Relaxed surfaces of PtSe2 (R-3m)

Miller indices refer to the conventional cell with roughly a = 3.7 Å, c = 19.2 Å. A slab's termination, or an adsorbate's site, needn't be the most stable one. Unless it was free, the lattice is the bulk crystal's, which may come from another functional.

A (0001) slab (2 Pt and 4 Se atoms), relaxed in r2SCAN+D4:
6
Lattice="3.6909 0 0 -1.8455 3.1964 0 0 0 23.2974" pbc="T T F"
Se 0 0 7.105
Pt 1.845 1.065 8.428
Se 0 2.131 9.749
Se 0 2.131 13.549
Pt 0 0 14.869
Se 1.845 1.065 16.193
